Relaxed surfaces of AgZn2AlSe4 (I-42m)

Miller indices refer to the conventional cell with roughly a = 5.9 Å, c = 11.4 Å. A slab's termination, or an adsorbate's site, needn't be the most stable one. Unless it was free, the lattice is the bulk crystal's, which may come from another functional.

A (101) slab (4 Ag, 4 Al, 16 Se and 8 Zn atoms), relaxed in r2SCAN:
32
Lattice="5.8121 0 0 0 12.6206 0 0 0 24.7181" pbc="T T F"
Se 1.733 10.448 7.799
Se 4.371 4.534 7.85
Ag 0.053 12.204 8.068
Zn 3.136 3.014 9.041
Se 1.475 6.784 9.08
Zn 0.37 8.889 9.064
Se 4.056 0.692 9.301
Al 5.699 5.081 9.678
Al 2.833 11.272 9.747
Se 1.158 3.089 10.334
Se 4.216 9.38 10.352
Zn 2.862 7.34 11.007
Zn 5.745 1.089 11.101
Se 1.475 11.884 11.646
Se 4.484 5.655 11.684
Ag 2.832 3.708 12.248
Ag 5.738 9.869 12.47
Se 1.578 7.922 13.034
Se 4.381 1.694 13.072
Zn 2.839 12.489 13.618
Zn 5.768 6.238 13.711
Se 1.31 4.197 14.366
Se 4.064 10.488 14.384
Al 5.739 2.305 14.971
Al 2.793 8.497 15.04
Se 1.15 0.265 15.418
Se 4.381 6.794 15.638
Zn 3.276 4.689 15.655
Zn 0.229 10.564 15.677
Ag 2.959 1.374 16.65
Se 4.639 3.13 16.92
Se 1.465 9.043 16.868

A (101) slab with CO added as an adsorbate (8 Ag, 8 Al, 1 C, 1 O, 32 Se and 16 Zn atoms), relaxed in r2SCAN with the first 34 atoms held:
66
Lattice="11.6241 0 0 0 12.6206 0 0 0 24.7181" pbc="T T F"
Se 1.733 10.448 6.549
Se 7.545 10.448 6.549
Se 4.371 4.534 6.6
Se 10.183 4.534 6.6
Ag 0.053 12.204 6.818
Ag 5.865 12.204 6.818
Zn 3.136 3.014 7.791
Zn 8.948 3.014 7.791
Se 1.475 6.784 7.83
Se 7.287 6.784 7.83
Zn 0.37 8.889 7.814
Zn 6.182 8.889 7.814
Se 4.056 0.692 8.051
Se 9.869 0.692 8.051
Al 5.699 5.081 8.428
Al 11.511 5.081 8.428
Al 2.833 11.272 8.497
Al 8.645 11.272 8.497
Se 1.158 3.089 9.084
Se 6.97 3.089 9.084
Se 4.216 9.38 9.102
Se 10.028 9.38 9.102
Zn 2.862 7.34 9.757
Zn 8.674 7.34 9.757
Zn 5.745 1.089 9.851
Zn 11.557 1.089 9.851
Se 4.484 5.655 10.434
Se 10.296 5.655 10.434
Se 1.475 11.884 10.396
Se 7.287 11.884 10.396
Ag 2.832 3.708 10.998
Ag 8.644 3.708 10.998
Ag 5.738 9.869 11.22
Ag 11.55 9.869 11.22
Se 4.385 1.696 11.791
Se 10.21 1.687 11.839
Se 1.58 7.929 11.785
Se 7.394 7.922 11.797
Zn 2.848 12.507 12.347
Zn 8.666 12.479 12.358
Zn 5.762 6.235 12.475
Zn 11.566 6.259 12.457
Se 1.274 4.217 13.073
Se 7.106 4.188 13.137
Se 4.062 10.489 13.134
Se 9.9 10.508 13.153
Al 5.712 2.289 13.707
Al 11.577 2.319 13.731
Al 2.789 8.493 13.796
Al 8.625 8.511 13.795
Se 6.964 0.265 14.155
Se 1.297 0.375 14.219
Zn 3.226 4.637 14.376
Zn 9.086 4.687 14.407
Se 4.344 6.747 14.399
Se 10.194 6.795 14.396
Zn 6.07 10.562 14.377
Zn 0.307 10.732 14.374
Ag 8.776 1.379 15.377
Se 4.442 2.949 15.584
Se 7.268 9.045 15.609
Se 1.452 9.133 15.59
Se 10.454 3.131 15.673
Ag 3.343 0.64 15.834
C 3.821 11.725 17.149
O 4.11 10.98 17.944

A (101) slab (8 Ag, 8 Al, 32 Se and 16 Zn atoms), relaxed in r2SCAN with the first 34 atoms held:
64
Lattice="11.6241 0 0 0 12.6206 0 0 0 24.7181" pbc="T T F"
Se 1.733 10.448 6.549
Se 7.545 10.448 6.549
Se 4.371 4.534 6.6
Se 10.183 4.534 6.6
Ag 0.053 12.204 6.818
Ag 5.865 12.204 6.818
Zn 3.136 3.014 7.791
Zn 8.948 3.014 7.791
Se 1.475 6.784 7.83
Se 7.287 6.784 7.83
Zn 0.37 8.889 7.814
Zn 6.182 8.889 7.814
Se 4.056 0.692 8.051
Se 9.869 0.692 8.051
Al 5.699 5.081 8.428
Al 11.511 5.081 8.428
Al 2.833 11.272 8.497
Al 8.645 11.272 8.497
Se 1.158 3.089 9.084
Se 6.97 3.089 9.084
Se 4.216 9.38 9.102
Se 10.028 9.38 9.102
Zn 2.862 7.34 9.757
Zn 8.674 7.34 9.757
Zn 5.745 1.089 9.851
Zn 11.557 1.089 9.851
Se 4.484 5.655 10.434
Se 10.296 5.655 10.434
Se 1.475 11.884 10.396
Se 7.287 11.884 10.396
Ag 2.832 3.708 10.998
Ag 8.644 3.708 10.998
Ag 5.738 9.869 11.22
Ag 11.55 9.869 11.22
Se 4.381 1.694 11.823
Se 10.193 1.695 11.822
Se 1.579 7.923 11.785
Se 7.391 7.922 11.785
Zn 2.839 12.489 12.369
Zn 8.651 12.491 12.367
Zn 5.768 6.237 12.462
Zn 11.581 6.238 12.46
Se 1.311 4.197 13.117
Se 7.122 4.197 13.117
Se 4.064 10.489 13.135
Se 9.875 10.49 13.134
Al 5.738 2.306 13.723
Al 11.551 2.307 13.722
Al 2.793 8.497 13.791
Al 8.607 8.497 13.789
Se 1.149 0.265 14.169
Se 6.962 0.264 14.168
Zn 3.275 4.693 14.408
Zn 9.09 4.691 14.403
Se 4.382 6.796 14.388
Se 10.195 6.795 14.388
Zn 0.228 10.562 14.427
Zn 6.043 10.562 14.427
Ag 2.951 1.381 15.403
Ag 8.768 1.377 15.4
Se 1.463 9.041 15.617
Se 7.281 9.044 15.619
Se 4.637 3.132 15.67
Se 10.45 3.131 15.67
